Crystal record: BaSrPb2Sb2O (Imm2)

BaSrPb2Sb2O was derived from BaSr3Sb2O (I4mm; itself a constructed crystal) by replacing 66.7% of the Sr by Pb in an ordered pattern.

Our DFT code relaxed the cell in HSE06, with our DFT code's soft PAW datasets, plane waves to 420 eV, Gaussian smearing of 0.02 eV. That geometry also served for v2-sregTM (VASP). A copy was also relaxed with r2SCAN (our DFT code) and the machine-learned potential SevenNet-0.

Computing times, on virtual CPUs of a shared AMD EPYC server
Method | k-points | One run
HSE06 (our DFT code) | 5×5×5 | 58 s on 4 CPUs
r2SCAN (our DFT code) | 5×5×5 | 64 s on 1 CPU
v2-sregTM (VASP) | 5×5×5 | not given
SevenNet-0 | n/a | under 1 s on 1 CPU
One run is the wall time to compute the 7-atom cell from scratch, at fixed geometry with those k-points, plus any analysis of its bands, orbitals and charges, which differs between methods.

A machine-learned potential finds that this structure, once disturbed, distorts and gains at least 31 meV per atom. Spin-orbit coupling is left out of the properties listed below, though the crystal holds Pb and Sb. v2-sregTM is a simplified and regularised form of Tao and Mo's meta-GGA. v2-sregTM typically makes a semiconductor's gap 0.9 eV too narrow.

Band gap (eV): HSE06 gives 0.55, r2SCAN gives 0.44, v2-sregTM gives 0.35
Formation energy (eV/atom): HSE06 gives −1.014, r2SCAN gives −1.126, SevenNet-0 gives −0.994
Volume per atom (Å³): HSE06 gives 30.60, r2SCAN gives 30.76, SevenNet-0 gives 31.10
Harmonic-mean electron mass (m_e): r2SCAN gives 0.263, v2-sregTM gives 0.243
Harmonic-mean hole mass (m_e): r2SCAN gives 0.31, v2-sregTM gives 0.29

In HSE06 the gap is indirect.

At 0 K, HSE06 finds it unstable, with imaginary vibration at the zone centre (down to 202i cm⁻¹).

The crystal is orthorhombic (Imm2). Its primitive cell in POSCAR format:
BaSrPb2Sb2O
1.0
0 -4.8423 0
-5.0804 0 0
2.5402 -2.4212 -8.7058
O Pb Sr Sb Ba
1 2 1 2 1
Direct
0.1572 0.8428 0.6856
0.3609 0.6391 0.2782
0.1778 0.3222 0.6443
0.6836 0.8164 0.6328
0.5375 0.4625 0.925
0.8124 0.1876 0.3751
0.0099 0.9901 0.9803

Ba has 1 O at 2.57 and 5 Sb at 3.44 to 3.54 Å; Sr has 2 O at 2.46 and 4 Sb at 3.39 to 3.59 Å.